Relaxed surfaces of BaFeCoAs2 (I-4m2)

Miller indices refer to the conventional cell with roughly a = 4.0 Å, c = 12.8 Å. A slab's termination, or an adsorbate's site, needn't be the most stable one. Unless it was free, the lattice is the bulk crystal's, which may come from another functional.

A (001) slab (8 As, 4 Ba, 4 Co and 4 Fe atoms, net moment 0.2 μB), relaxed in r2SCAN:
20
Lattice="5.5844 0 0 0 5.722 0 0 0 28.7904" pbc="T T F"
Ba 2.792 2.862 8.252
As 0 2.861 9.731
As 2.793 0 9.753
Co 1.41 1.416 11.107
Fe 4.182 1.445 11.128
Fe 1.401 4.278 11.129
Co 4.175 4.304 11.108
As 5.583 0 12.426
As 2.792 2.862 12.534
Ba 2.792 0.001 14.402
Ba 0 2.862 14.389
As 0.001 0.001 16.257
As 2.794 2.861 16.364
Fe 1.391 1.417 17.661
Co 4.202 1.443 17.682
Co 1.382 4.277 17.684
Fe 4.195 4.306 17.662
As -0.001 2.861 19.038
As 2.792 0 19.06
Ba 0 0.001 20.538

A (001) slab (8 As, 4 Ba, 4 Co and 4 Fe atoms), relaxed in r2SCAN with the first 8 atoms held:
20
Lattice="5.5844 0 0 0 5.722 0 0 0 26.87" pbc="T T F"
Co 1.396 1.431 11.148
Fe 4.188 1.431 11.148
Fe 1.396 4.292 11.148
Co 4.188 4.292 11.148
As 0 0 12.475
As 2.792 2.861 12.475
Ba 2.792 0 14.395
Ba 0 2.861 14.395
Ba 0 0 8.253
Ba 2.792 2.861 8.253
As 2.792 0 9.756
As 0 2.861 9.756
As 0 0 16.29
As 2.792 2.861 16.29
Fe 1.396 1.431 17.587
Co 4.188 1.431 17.571
Co 1.396 4.292 17.571
Fe 4.188 4.292 17.587
As 2.792 0 18.83
As 0 2.861 18.83
